Relaxed structures from a DFT study of MoF6 adsorbed on bare CoSi2(111), ending in a Si-Co-Si trilayer

They can include metastable forms and reference structures, such as a clean host or a free molecule. Learned potentials proposed many of the starting structures, and made any amorphous part.

A slab (Co27F6MoSi54), relaxed in r2SCAN+rVV10 with the first 27 atoms held:
88
Lattice="11.2586 0 0 -5.6293 9.7502 0 0 0 29" pbc="T T F"
Si 0 0 5
Si 3.753 0 5
Si 7.506 0 5
Si -1.876 3.25 5
Si 1.876 3.25 5
Si 5.629 3.25 5
Si -3.753 6.5 5
Si 0 6.5 5
Si 3.753 6.5 5
Co 0 2.167 5.766
Co 3.753 2.167 5.766
Co 7.506 2.167 5.766
Co -1.876 5.417 5.766
Co 1.876 5.417 5.766
Co 5.629 5.417 5.766
Co -3.753 8.667 5.766
Co 0 8.667 5.766
Co 3.753 8.667 5.766
Si 1.876 1.083 6.532
Si 5.629 1.083 6.532
Si 9.382 1.083 6.532
Si 0 4.333 6.532
Si 3.753 4.333 6.532
Si 7.506 4.333 6.532
Si -1.876 7.583 6.532
Si 1.876 7.583 6.532
Si 5.629 7.583 6.532
Si 0.004 2.194 8.041
Si 3.749 2.164 8.037
Si 7.514 2.164 8.037
Si -1.874 5.418 8.043
Si 1.879 5.416 8.042
Si 5.63 5.424 8.037
Si -3.727 8.656 8.041
Si 0.001 8.669 8.042
Si 3.731 8.654 8.041
Co 1.868 1.078 8.817
Co 5.631 1.091 8.832
Co 9.398 1.078 8.816
Co 3.761 4.331 8.832
Co 7.502 4.332 8.832
Co 5.632 7.6 8.816
Co 0.002 4.376 8.902
Co -1.838 7.563 8.902
Co 1.84 7.562 8.894
Si 3.755 0.013 9.537
Si 7.509 0.01 9.534
Si 1.888 3.245 9.537
Si 9.374 3.245 9.527
Si 3.764 6.498 9.534
Si 7.497 6.495 9.527
Si 0.005 0.003 9.616
Si 5.635 3.253 9.614
Si 0.002 6.501 9.781
Si 1.868 1.079 11.101
Si 5.638 1.117 11.124
Si 9.411 1.072 11.099
Si 3.787 4.324 11.124
Si 7.508 4.335 11.129
Si 5.634 7.614 11.099
Si 0.008 4.399 11.231
Si -1.816 7.557 11.231
Si 1.842 7.564 11.214
Co -1.851 3.247 11.775
Co 1.875 3.256 11.791
Co -3.742 6.524 11.775
Co 3.758 6.514 11.788
Co -1.873 9.746 11.791
Co 1.891 9.748 11.787
Co 0.007 0.004 11.941
Co 5.645 3.259 11.93
Co 0.011 6.507 12.376
Si 0.012 2.166 12.497
Si 3.738 2.158 12.485
Si 7.538 2.151 12.476
Si 5.633 5.453 12.476
Si -3.748 8.678 12.496
Si 3.76 8.671 12.497
Si -1.975 5.36 12.638
Si 1.994 5.359 12.58
Si 0.008 8.797 12.58
F -2.415 5.107 14.169
F 2.143 5.269 14.225
F 0.005 8.971 14.224
Mo 0.209 6.62 14.627
F 1.742 7.506 15.119
F -0.047 4.947 15.321
F -1.368 7.236 15.322

A slab (Co27F6MoSi54), relaxed in r2SCAN+rVV10 with the first 27 atoms held:
88
Lattice="11.2586 0 0 -5.6293 9.7502 0 0 0 29" pbc="T T F"
Si 0 0 5
Si 3.753 0 5
Si 7.506 0 5
Si -1.876 3.25 5
Si 1.876 3.25 5
Si 5.629 3.25 5
Si -3.753 6.5 5
Si 0 6.5 5
Si 3.753 6.5 5
Co 0 2.167 5.766
Co 3.753 2.167 5.766
Co 7.506 2.167 5.766
Co -1.876 5.417 5.766
Co 1.876 5.417 5.766
Co 5.629 5.417 5.766
Co -3.753 8.667 5.766
Co 0 8.667 5.766
Co 3.753 8.667 5.766
Si 1.876 1.083 6.532
Si 5.629 1.083 6.532
Si 9.382 1.083 6.532
Si 0 4.333 6.532
Si 3.753 4.333 6.532
Si 7.506 4.333 6.532
Si -1.876 7.583 6.532
Si 1.876 7.583 6.532
Si 5.629 7.583 6.532
Si 0.012 2.134 8.039
Si 3.769 2.149 8.041
Si 7.482 2.147 8.037
Si -1.897 5.44 8.036
Si 1.906 5.43 8.041
Si 5.628 5.431 8.037
Si -3.756 8.662 8.037
Si -0.001 8.678 8.04
Si 3.766 8.659 8.041
Co 0.014 4.34 8.83
Co 3.775 4.329 8.843
Co 7.485 4.332 8.844
Co 1.89 7.593 8.847
Co 5.638 7.585 8.829
Co 1.888 1.067 8.861
Co 5.629 1.072 8.868
Co 9.378 1.069 8.864
Co -1.883 7.593 8.853
Si -1.875 3.26 9.39
Si 1.893 3.248 9.485
Si 0.007 6.511 9.495
Si 5.628 3.23 9.645
Si 3.766 6.498 9.586
Si 7.504 6.498 9.614
Si 5.636 9.736 9.622
Si -1.866 9.745 9.663
Si 1.868 9.742 9.651
Si 3.791 4.321 11.149
Si 5.651 7.574 11.115
Si 1.893 1.009 11.165
Si 9.38 0.979 11.172
Si 5.626 1.057 11.153
Si 0.005 4.31 11.175
Si 7.446 4.34 11.15
Si -1.904 7.597 11.155
Si 1.902 7.586 11.152
Co 9.345 3.197 11.592
Co 1.886 3.212 11.73
Co -0.007 6.486 11.742
Co 3.774 6.489 11.856
Co 7.511 6.482 11.908
Co 5.638 9.723 11.92
Co 5.624 3.233 11.966
Co -1.875 9.727 11.987
Co 1.875 9.717 11.976
Si -0.028 2.166 12.457
Si 3.735 2.157 12.543
Si 7.51 2.151 12.497
Si -1.877 5.35 12.454
Si 1.888 5.396 12.459
Si -0.004 8.62 12.549
Si 5.629 5.423 12.589
Si -3.767 8.631 12.621
Si 3.774 8.626 12.6
F -0.245 2.571 14.118
F -1.649 4.963 14.115
F 1.797 5.335 14.155
Mo 0.12 4.393 15.256
F -0.072 6.095 15.829
F 1.493 3.381 15.855
F -1.208 3.627 16.322

A slab (Co27F6MoSi54), relaxed in r2SCAN+rVV10 with the first 27 atoms held:
88
Lattice="11.2586 0 0 -5.6293 9.7502 0 0 0 29" pbc="T T F"
Si 0 0 5
Si 3.753 0 5
Si 7.506 0 5
Si -1.876 3.25 5
Si 1.876 3.25 5
Si 5.629 3.25 5
Si -3.753 6.5 5
Si 0 6.5 5
Si 3.753 6.5 5
Co 0 2.167 5.766
Co 3.753 2.167 5.766
Co 7.506 2.167 5.766
Co -1.876 5.417 5.766
Co 1.876 5.417 5.766
Co 5.629 5.417 5.766
Co -3.753 8.667 5.766
Co 0 8.667 5.766
Co 3.753 8.667 5.766
Si 1.876 1.083 6.532
Si 5.629 1.083 6.532
Si 9.382 1.083 6.532
Si 0 4.333 6.532
Si 3.753 4.333 6.532
Si 7.506 4.333 6.532
Si -1.876 7.583 6.532
Si 1.876 7.583 6.532
Si 5.629 7.583 6.532
Si -0.023 2.146 8.04
Si 3.773 2.154 8.04
Si 7.51 2.159 8.046
Si -1.857 5.406 8.034
Si 1.882 5.446 8.04
Si 5.63 5.418 8.034
Si -3.754 8.665 8.034
Si 0.009 8.666 8.047
Si 3.762 8.661 8.038
Co 1.877 1.092 8.813
Co 0.024 4.319 8.814
Co 3.745 4.328 8.813
Co 7.519 4.337 8.826
Co -1.873 7.57 8.826
Co 5.64 7.577 8.831
Co 9.347 1.055 8.898
Co 1.884 7.627 8.898
Co 5.662 1.064 8.955
Si -1.863 3.254 9.538
Si 5.638 3.283 9.496
Si 0.004 6.485 9.539
Si 3.766 6.493 9.55
Si -5.617 9.741 9.549
Si -1.901 9.726 9.498
Si 1.888 3.243 9.615
Si -3.739 6.492 9.611
Si 1.896 9.738 9.793
Si 1.895 1.087 11.095
Si 0.05 4.303 11.096
Si 3.758 4.313 11.095
Si 7.546 4.33 11.121
Si -1.854 7.549 11.122
Si 5.687 7.549 11.112
Si 9.374 1.034 11.223
Si 1.915 7.612 11.222
Si 5.757 1.008 11.306
Co 3.798 0.001 11.736
Co 5.65 3.209 11.735
Co -1.832 3.22 11.79
Co 0.048 6.475 11.791
Co 3.78 6.477 11.808
Co -5.597 9.736 11.808
Co 1.902 3.234 11.943
Co -3.713 6.476 11.926
Co 1.931 9.717 12.42
Si 0.028 2.147 12.511
Si 3.767 2.157 12.457
Si -1.815 5.38 12.485
Si 1.907 5.4 12.512
Si 5.64 5.379 12.459
Si -3.717 8.675 12.46
Si 7.551 2.282 12.636
Si -0.078 8.568 12.636
Si 3.92 8.569 12.591
F 7.415 2.74 14.181
F -0.542 8.458 14.181
F 4.06 8.489 14.269
Mo 2.153 9.589 14.646
F 9.132 0.983 15.127
F 1.837 7.848 15.127
F 6.345 0.669 15.407

A slab (Co27F6MoSi54), relaxed in r2SCAN+rVV10 with the first 27 atoms held:
88
Lattice="11.2586 0 0 -5.6293 9.7502 0 0 0 29" pbc="T T F"
Si 0 0 5
Si 3.753 0 5
Si 7.506 0 5
Si -1.876 3.25 5
Si 1.876 3.25 5
Si 5.629 3.25 5
Si -3.753 6.5 5
Si 0 6.5 5
Si 3.753 6.5 5
Co 0 2.167 5.766
Co 3.753 2.167 5.766
Co 7.506 2.167 5.766
Co -1.876 5.417 5.766
Co 1.876 5.417 5.766
Co 5.629 5.417 5.766
Co -3.753 8.667 5.766
Co 0 8.667 5.766
Co 3.753 8.667 5.766
Si 1.876 1.083 6.532
Si 5.629 1.083 6.532
Si 9.382 1.083 6.532
Si 0 4.333 6.532
Si 3.753 4.333 6.532
Si 7.506 4.333 6.532
Si -1.876 7.583 6.532
Si 1.876 7.583 6.532
Si 5.629 7.583 6.532
Si 0.004 2.161 8.034
Si 3.757 2.189 8.041
Si 7.506 2.163 8.035
Si -1.876 5.43 8.036
Si 1.88 5.419 8.044
Si 5.63 5.418 8.044
Si -3.777 8.65 8.04
Si 0.028 8.653 8.04
Si 3.755 8.671 8.039
Co 1.891 1.072 8.814
Co 5.624 1.074 8.815
Co 9.386 1.09 8.829
Co -0.006 4.333 8.827
Co 7.516 4.334 8.831
Co -1.873 7.601 8.815
Co 3.755 4.37 8.934
Co 1.92 7.56 8.9
Co 5.592 7.56 8.896
Si 0.003 0.006 9.543
Si 7.511 0.009 9.539
Si 1.855 3.237 9.503
Si 5.654 3.238 9.515
Si -3.739 6.502 9.544
Si -0.008 6.498 9.533
Si 3.758 0.002 9.616
Si -1.873 3.256 9.611
Si 3.76 6.508 9.79
Si 1.905 1.076 11.097
Si 5.624 1.079 11.098
Si 9.393 1.131 11.112
Si -0.006 4.346 11.123
Si 7.532 4.347 11.127
Si -1.867 7.619 11.097
Si 1.934 7.575 11.227
Si 5.598 7.576 11.219
Si 3.769 4.443 11.28
Co 1.909 3.265 11.743
Co 0.015 0.013 11.799
Co 7.512 0.01 11.796
Co 5.62 3.264 11.758
Co -3.746 6.532 11.798
Co 0.014 6.531 11.785
Co 3.762 0.009 11.944
Co -1.865 3.275 11.926
Co 3.764 6.536 12.412
Si 0.035 2.172 12.462
Si 3.761 2.167 12.468
Si 7.493 2.17 12.464
Si -1.867 5.468 12.486
Si -3.747 8.682 12.512
Si 0.01 8.682 12.504
Si 1.768 5.372 12.63
Si 5.76 5.376 12.642
Si 3.765 8.834 12.578
F 1.428 5.047 14.177
F 6.088 5.041 14.19
F 3.76 8.999 14.254
Mo 3.757 6.796 14.64
F 2.093 7.402 15.116
F 5.417 7.397 15.131
F 3.755 5.138 15.407

A slab (Co27F6MoSi54), relaxed in r2SCAN+rVV10 with the first 27 atoms held:
88
Lattice="11.2586 0 0 -5.6293 9.7502 0 0 0 29" pbc="T T F"
Si 0 0 5
Si 3.753 0 5
Si 7.506 0 5
Si -1.876 3.25 5
Si 1.876 3.25 5
Si 5.629 3.25 5
Si -3.753 6.5 5
Si 0 6.5 5
Si 3.753 6.5 5
Co 0 2.167 5.766
Co 3.753 2.167 5.766
Co 7.506 2.167 5.766
Co -1.876 5.417 5.766
Co 1.876 5.417 5.766
Co 5.629 5.417 5.766
Co -3.753 8.667 5.766
Co 0 8.667 5.766
Co 3.753 8.667 5.766
Si 1.876 1.083 6.532
Si 5.629 1.083 6.532
Si 9.382 1.083 6.532
Si 0 4.333 6.532
Si 3.753 4.333 6.532
Si 7.506 4.333 6.532
Si -1.876 7.583 6.532
Si 1.876 7.583 6.532
Si 5.629 7.583 6.532
Si -0.049 2.14 8.029
Si 3.735 2.19 8.006
Si -1.919 5.381 8.028
Si 1.88 5.416 8.009
Si 0.017 8.636 8.007
Si -3.753 8.669 7.996
Si 7.54 2.179 8.057
Si 5.663 5.464 8.062
Si 3.805 8.671 8.065
Co 1.858 1.09 8.765
Co -0.01 4.318 8.762
Co -1.879 7.561 8.763
Co 5.583 1.048 8.865
Co 3.718 4.368 8.931
Co 1.888 7.53 8.938
Co 5.699 7.623 8.89
Co 9.379 1.081 9.047
Co 7.508 4.327 9.034
Si 1.831 3.225 9.405
Si 5.597 3.232 9.377
Si -0.046 6.459 9.387
Si -1.934 9.713 9.363
Si 1.849 9.723 9.413
Si 3.861 6.561 9.621
Si 0.106 0.037 9.679
Si -1.769 3.305 9.689
Si -3.668 6.566 9.67
Si 2.2 1.26 11.03
Si 0.325 4.503 11.028
Si -1.549 7.774 11.028
Si 6.103 1.36 11.126
Si 4.22 4.615 11.196
Si 2.357 7.849 11.199
Si 6.01 7.8 11.195
Si 9.898 1.366 11.322
Si 8.024 4.633 11.308
Co 4.211 0.266 11.504
Co 8.003 0.288 11.548
Co 6.135 3.558 11.481
Co 0.451 6.75 11.549
Co 2.335 3.494 11.588
Co 4.145 6.726 11.949
Co 0.449 0.218 12.009
Co -1.422 3.506 12.018
Co -3.328 6.775 11.998
Si 4.222 2.405 12.326
Si 2.221 5.613 12.344
Si 0.419 8.92 12.315
Si 7.885 2.409 12.505
Si -1.362 5.731 12.546
Si -3.209 8.979 12.506
Si 0.527 2.443 12.563
Si 6.042 5.633 12.569
Si 4.14 8.913 12.595
F 4.519 2.374 14.009
F 0.395 8.951 14.009
F 7.336 2.286 14.131
Mo 5.862 1.083 15.178
F 4.263 0.364 15.618
F 7.379 0.389 15.881
F 5.804 2.591 16.281

A slab (Co27F6MoSi54), relaxed in r2SCAN+rVV10 with the first 27 atoms held:
88
Lattice="11.2586 0 0 -5.6293 9.7502 0 0 0 29" pbc="T T F"
Si 0 0 5
Si 3.753 0 5
Si 7.506 0 5
Si -1.876 3.25 5
Si 1.876 3.25 5
Si 5.629 3.25 5
Si -3.753 6.5 5
Si 0 6.5 5
Si 3.753 6.5 5
Co 0 2.167 5.766
Co 3.753 2.167 5.766
Co 7.506 2.167 5.766
Co -1.876 5.417 5.766
Co 1.876 5.417 5.766
Co 5.629 5.417 5.766
Co -3.753 8.667 5.766
Co 0 8.667 5.766
Co 3.753 8.667 5.766
Si 1.876 1.083 6.532
Si 5.629 1.083 6.532
Si 9.382 1.083 6.532
Si 0 4.333 6.532
Si 3.753 4.333 6.532
Si 7.506 4.333 6.532
Si -1.876 7.583 6.532
Si 1.876 7.583 6.532
Si 5.629 7.583 6.532
Si -0.006 2.168 8.034
Si 3.765 2.169 8.034
Si 7.509 2.179 8.04
Si -1.88 5.402 8.04
Si 1.88 5.398 8.049
Si 5.64 5.403 8.04
Si -3.75 8.675 8.041
Si 0.001 8.672 8.051
Si 3.759 8.672 8.051
Co 1.881 1.1 8.819
Co 5.641 1.09 8.848
Co 9.379 1.089 8.848
Co -0.003 4.317 8.838
Co 3.765 4.317 8.838
Co -1.88 7.579 8.846
Co 5.642 7.579 8.848
Co 7.511 4.334 8.852
Co 1.881 7.581 8.863
Si 0.006 0.006 9.546
Si 3.756 0.005 9.543
Si -0.006 6.488 9.546
Si 3.767 6.487 9.548
Si 7.511 0.006 9.587
Si 1.882 3.255 9.624
Si 5.643 3.252 9.641
Si 9.38 3.251 9.641
Si 7.511 6.486 9.639
Si 1.885 1.118 11.098
Si 5.635 1.092 11.15
Si 9.395 1.091 11.149
Si -0.003 4.302 11.122
Si 3.773 4.304 11.122
Si 7.515 4.334 11.138
Si -1.893 7.572 11.154
Si 1.887 7.572 11.191
Si 5.665 7.572 11.155
Co 0.028 0.013 11.806
Co 3.74 0.013 11.802
Co -0.003 6.488 11.814
Co 3.773 6.489 11.816
Co 1.884 3.248 11.933
Co 1.884 9.736 11.872
Co -1.869 3.239 11.953
Co 5.636 3.24 11.953
Co -3.744 6.492 11.956
Si 7.512 2.183 12.529
Si 1.883 5.403 12.472
Si -3.747 8.685 12.52
Si -0.03 8.672 12.495
Si 3.796 8.673 12.498
Si 0.016 2.16 12.564
Si 3.748 2.16 12.562
Si -1.863 5.404 12.568
Si 5.629 5.404 12.569
F -0.042 8.781 14.177
F 3.803 8.784 14.18
F 1.881 7.107 14.822
F 7.505 0.951 15.162
Mo 1.88 8.875 15.316
F 0.534 8.763 16.566
F 3.223 8.767 16.568

A slab (Co27F6MoSi54), relaxed in r2SCAN+rVV10 with the first 27 atoms held:
88
Lattice="11.2586 0 0 -5.6293 9.7502 0 0 0 29" pbc="T T F"
Si 0 0 5
Si 3.753 0 5
Si 7.506 0 5
Si -1.876 3.25 5
Si 1.876 3.25 5
Si 5.629 3.25 5
Si -3.753 6.5 5
Si 0 6.5 5
Si 3.753 6.5 5
Co 0 2.167 5.766
Co 3.753 2.167 5.766
Co 7.506 2.167 5.766
Co -1.876 5.417 5.766
Co 1.876 5.417 5.766
Co 5.629 5.417 5.766
Co -3.753 8.667 5.766
Co 0 8.667 5.766
Co 3.753 8.667 5.766
Si 1.876 1.083 6.532
Si 5.629 1.083 6.532
Si 9.382 1.083 6.532
Si 0 4.333 6.532
Si 3.753 4.333 6.532
Si 7.506 4.333 6.532
Si -1.876 7.583 6.532
Si 1.876 7.583 6.532
Si 5.629 7.583 6.532
Si 0.004 2.178 8.043
Si 3.761 2.162 8.049
Si 7.5 2.16 8.033
Si -1.873 5.433 8.022
Si 1.879 5.427 8.047
Si 5.619 5.417 8.048
Si -3.716 8.647 8.033
Si 0.006 8.673 8.01
Si 3.735 8.652 8.04
Co 1.876 1.057 8.826
Co 5.643 1.065 8.831
Co 9.383 1.077 8.827
Co 7.517 4.343 8.817
Co -1.829 7.572 8.849
Co 5.643 7.59 8.807
Co -0.018 4.364 8.884
Co 1.848 7.591 8.87
Co 3.75 4.335 8.956
Si 1.846 3.218 9.534
Si 9.368 3.232 9.499
Si 5.621 9.748 9.547
Si 7.518 0.01 9.632
Si 5.654 3.23 9.557
Si -3.733 6.514 9.574
Si 3.76 6.542 9.563
Si -1.867 9.735 9.611
Si 0.006 6.513 9.66
Si 1.905 1.113 11.121
Si 5.628 1.126 11.094
Si 9.39 1.083 11.122
Si 7.442 4.336 11.088
Si -1.807 7.572 11.143
Si 1.868 7.59 11.146
Si 5.625 7.558 11.081
Si 0.035 4.373 11.185
Co -1.877 3.278 11.741
Co 2.085 3.369 11.783
Co -3.694 6.531 11.848
Co -5.621 9.739 11.809
Co 7.525 0.011 11.941
Co 5.467 3.357 11.86
Co 3.766 6.344 11.856
Co -1.864 9.714 11.901
Si 7.426 2.237 12.441
Si 1.838 5.465 12.443
Co -0.027 6.544 12.358
Si 3.759 2.019 12.524
Si 0.12 2.229 12.47
Si 5.785 5.521 12.525
Si 3.781 8.569 12.472
Si -3.746 8.664 12.499
Si -1.983 5.36 12.624
Si 0.004 8.799 12.613
Si 3.791 4.33 13.18
F 0.066 2.238 14.072
F -1.907 5.2 14.33
Mo -0.133 6.462 14.582
F 3.779 4.35 14.781
F 0.528 4.835 15.115
F -1.474 7.591 15.132
F 1.318 7.42 15.195

A slab (Co27F6MoSi54, net moment 2.1 μB), relaxed in r2SCAN+rVV10 with the first 27 atoms held:
88
Lattice="11.2586 0 0 -5.6293 9.7502 0 0 0 29" pbc="T T F"
Si 0 0 5
Si 3.753 0 5
Si 7.506 0 5
Si -1.876 3.25 5
Si 1.876 3.25 5
Si 5.629 3.25 5
Si -3.753 6.5 5
Si 0 6.5 5
Si 3.753 6.5 5
Co 0 2.167 5.766
Co 3.753 2.167 5.766
Co 7.506 2.167 5.766
Co -1.876 5.417 5.766
Co 1.876 5.417 5.766
Co 5.629 5.417 5.766
Co -3.753 8.667 5.766
Co 0 8.667 5.766
Co 3.753 8.667 5.766
Si 1.876 1.083 6.532
Si 5.629 1.083 6.532
Si 9.382 1.083 6.532
Si 0 4.333 6.532
Si 3.753 4.333 6.532
Si 7.506 4.333 6.532
Si -1.876 7.583 6.532
Si 1.876 7.583 6.532
Si 5.629 7.583 6.532
Si -0.05 2.142 8.029
Si 3.737 2.191 8.006
Si -1.922 5.382 8.03
Si 1.882 5.417 8.009
Si 0.015 8.636 8.006
Si -3.754 8.665 7.997
Si 7.538 2.183 8.058
Si 5.662 5.459 8.063
Si 3.809 8.669 8.063
Co 1.858 1.089 8.764
Co -0.013 4.322 8.761
Co -1.879 7.56 8.763
Co 5.581 1.051 8.866
Co 3.716 4.364 8.934
Co 1.889 7.53 8.934
Co 5.699 7.618 8.893
Co 9.381 1.081 9.041
Co 7.508 4.326 9.041
Si 1.826 3.224 9.394
Si 5.597 3.232 9.396
Si -0.044 6.462 9.393
Si -1.934 9.712 9.36
Si 1.849 9.724 9.396
Si 3.859 6.556 9.618
Si 0.106 0.034 9.675
Si -1.768 3.305 9.69
Si -3.665 6.564 9.676
Si 2.21 1.264 11.03
Si 0.322 4.512 11.026
Si -1.549 7.771 11.029
Si 6.11 1.352 11.128
Si 4.229 4.61 11.195
Si 2.361 7.844 11.196
Si 6.017 7.8 11.197
Si 9.905 1.37 11.318
Si 8.023 4.63 11.318
Co 4.216 0.261 11.497
Co 8.021 0.281 11.513
Co 6.137 3.543 11.512
Co 2.332 3.503 11.564
Co 0.451 6.758 11.563
Co 4.152 6.722 11.945
Co 0.457 0.219 12.003
Co -1.419 3.506 12.018
Co -3.328 6.775 12.004
Si 4.203 2.402 12.322
Si 2.224 5.613 12.341
Si 0.432 8.93 12.321
Si 7.9 2.388 12.511
Si -3.199 8.981 12.508
Si 0.535 2.447 12.554
Si 6.043 5.629 12.581
Si -1.361 5.732 12.553
Si 4.149 8.91 12.581
F 4.361 2.352 14.003
F 0.468 9.087 14.002
F 7.433 2.118 14.13
Mo 5.797 1.172 15.256
F 4.229 0.268 15.616
F 7.137 0.404 16.273
F 5.811 2.718 16.271

A slab (Co27F6MoSi54, net moment 2.1 μB), relaxed in rev-vdW-DF2 with the first 27 atoms held:
88
Lattice="11.3464 0 0 -5.6732 9.8263 0 0 0 29.2262" pbc="T T F"
Si 0 0 5.039
Si 3.782 0 5.039
Si 7.564 0 5.039
Si -1.891 3.275 5.039
Si 1.891 3.275 5.039
Si 5.673 3.275 5.039
Si -3.782 6.551 5.039
Si 0 6.551 5.039
Si 3.782 6.551 5.039
Co 0 2.184 5.811
Co 3.782 2.184 5.811
Co 7.565 2.184 5.811
Co -1.891 5.459 5.811
Co 1.891 5.459 5.811
Co 5.673 5.459 5.811
Co -3.782 8.735 5.811
Co 0 8.735 5.811
Co 3.782 8.735 5.811
Si 1.891 1.091 6.583
Si 5.673 1.091 6.583
Si 9.455 1.091 6.583
Si 0 4.367 6.583
Si 3.782 4.367 6.583
Si 7.564 4.367 6.583
Si -1.891 7.642 6.583
Si 1.891 7.642 6.583
Si 5.673 7.642 6.583
Si -0.05 2.161 8.092
Si 3.763 2.21 8.073
Si 7.602 2.202 8.124
Si -1.934 5.422 8.093
Si 1.896 5.459 8.077
Si 5.71 5.504 8.125
Si -3.784 8.732 8.059
Si 0.016 8.699 8.074
Si 3.844 8.739 8.125
Co 1.868 1.098 8.838
Co -0.015 4.354 8.835
Co -1.895 7.613 8.838
Co 5.623 1.058 8.928
Co 3.748 4.404 8.998
Co 1.911 7.588 8.998
Co 5.743 7.676 8.959
Co 9.456 1.087 9.106
Co 7.565 4.361 9.107
Si -1.949 9.787 9.441
Si 1.845 3.253 9.489
Si 5.639 3.257 9.471
Si -0.038 6.514 9.489
Si 1.864 9.799 9.472
Si 3.894 6.609 9.709
Si 0.103 0.027 9.762
Si -1.792 3.325 9.765
Si -3.7 6.614 9.763
Si 2.199 1.258 11.124
Si 0.313 4.54 11.125
Si -1.588 7.814 11.123
Si 6.132 1.346 11.213
Si 4.238 4.636 11.284
Si 6.034 7.842 11.286
Si 2.36 7.888 11.286
Si 9.963 1.364 11.398
Si 8.062 4.657 11.398
Co 4.22 0.246 11.604
Co 8.057 0.269 11.617
Co 6.162 3.554 11.616
Co 2.328 3.513 11.689
Co 0.428 6.8 11.69
Co 0.437 0.205 12.113
Co -1.449 3.522 12.104
Co -3.379 6.813 12.114
Co 4.161 6.759 12.062
Si 4.216 2.402 12.433
Si 0.41 8.991 12.434
Si 2.218 5.643 12.488
Si 7.946 2.398 12.616
Si -3.256 9.032 12.64
Si 0.507 2.447 12.69
Si 6.068 5.659 12.725
Si -1.405 5.758 12.691
Si 4.158 8.966 12.724
F 4.391 2.313 14.139
F 0.418 9.185 14.14
F 7.515 2.151 14.271
Mo 5.867 1.198 15.413
F 4.331 0.318 15.975
F 7.237 0.391 16.377
F 5.848 2.783 16.386

A slab (Co27F6MoSi54, net moment 2.2 μB), relaxed in vdW-DF2 with the first 27 atoms held:
88
Lattice="11.6053 0 0 -5.8027 10.0505 0 0 0 29.8932" pbc="T T F"
Si 0 0 5.154
Si 3.869 0 5.154
Si 7.737 0 5.154
Si -1.934 3.35 5.154
Si 1.934 3.35 5.154
Si 5.802 3.35 5.154
Si -3.869 6.7 5.154
Si 0 6.7 5.154
Si 3.869 6.7 5.154
Co 0 2.234 5.944
Co 3.869 2.234 5.944
Co 7.737 2.234 5.944
Co -1.934 5.584 5.944
Co 1.934 5.584 5.944
Co 5.802 5.584 5.944
Co -3.869 8.934 5.944
Co 0 8.934 5.944
Co 3.869 8.934 5.944
Si 1.934 1.116 6.733
Si 5.802 1.116 6.733
Si 9.671 1.116 6.733
Si 0 4.466 6.733
Si 3.869 4.466 6.733
Si 7.737 4.466 6.733
Si -1.934 7.817 6.733
Si 1.934 7.817 6.733
Si 5.802 7.817 6.733
Si 7.775 2.249 8.292
Si 0.003 2.252 8.279
Si 3.834 2.252 8.289
Si -1.912 5.569 8.28
Si 1.915 5.569 8.277
Si 5.812 5.602 8.286
Si -3.874 8.923 8.285
Si 0.004 8.89 8.291
Si 3.898 8.92 8.287
Co 1.911 1.121 9.124
Co 5.797 1.111 9.098
Co 9.701 1.114 9.144
Co 0.004 4.462 9.104
Co 3.854 4.49 9.12
Co 7.758 4.479 9.145
Co -1.933 7.788 9.131
Co 1.955 7.787 9.128
Co 5.819 7.815 9.153
Si 5.795 3.355 9.714
Si -1.946 10.041 9.742
Si 1.937 10.039 9.711
Si -1.911 3.352 9.94
Si 1.935 3.354 9.92
Si 0.013 6.683 9.924
Si -3.863 6.704 9.981
Si 3.893 6.704 9.968
Si -5.787 10.035 9.978
Si 1.912 1.117 11.512
Si 5.845 1.115 11.544
Si 9.784 1.133 11.537
Si 0.029 4.46 11.474
Si 3.863 4.508 11.511
Si 7.828 4.52 11.536
Si -1.924 7.758 11.519
Si 1.987 7.75 11.521
Si 5.839 7.814 11.52
Co 5.848 3.385 12.003
Co -1.912 10.039 12.044
Co 2.007 10.035 12
Co -1.895 3.35 12.299
Co 1.965 3.345 12.268
Co 0.031 6.693 12.273
Co -3.834 6.705 12.375
Co 3.901 6.695 12.356
Co -5.761 10.046 12.371
Si 3.92 2.239 12.85
Si 7.753 2.221 12.855
Si 0.048 8.945 12.854
Si 5.831 5.572 12.989
Si -3.812 8.949 13.003
Si 3.89 8.936 12.988
Si 0.037 2.254 13.074
Si -1.886 5.578 13.077
Si 1.944 5.569 13.058
F 7.378 2.004 14.553
F 4.257 2.117 14.556
F 0.111 9.301 14.558
Mo 5.802 1.099 15.923
F 4.252 0.205 16.544
F 5.863 2.755 16.849
F 7.266 0.326 16.852
